Relaxed structures from a DFT study of gaseous PO2I; name: iododioxophosphorus

They can include metastable forms and fragments. An ion may have rearranged or come apart. Learned potentials proposed many of the starting structures.

The neutral form of PO2I (1 I, 2 O and 1 P atoms, singlet), relaxed in ωB97X-D3(BJ):
4
pbc="F F F"
P -0.198 -0.02 -0.226
O -0.517 -1.389 -0.585
O -0.632 1.275 -0.719
I 1.347 0.135 1.531

The cation of PO2I (1 I, 2 O and 1 P atoms, charge +1, doublet), relaxed in ωB97X-D3(BJ):
4
pbc="F F F"
P -0.267 -0.061 -0.297
O -0.418 -1.486 -0.429
O -0.66 1.244 -0.763
I 1.345 0.303 1.49

The anion of PO2I (1 I, 2 O and 1 P atoms, charge -1, doublet), relaxed in ωB97X-D3(BJ):
4
pbc="F F F"
P -0.413 0.17 0.254
O -1.232 0.354 -0.972
O 0.324 1.253 0.954
I 1.321 -1.777 -0.236
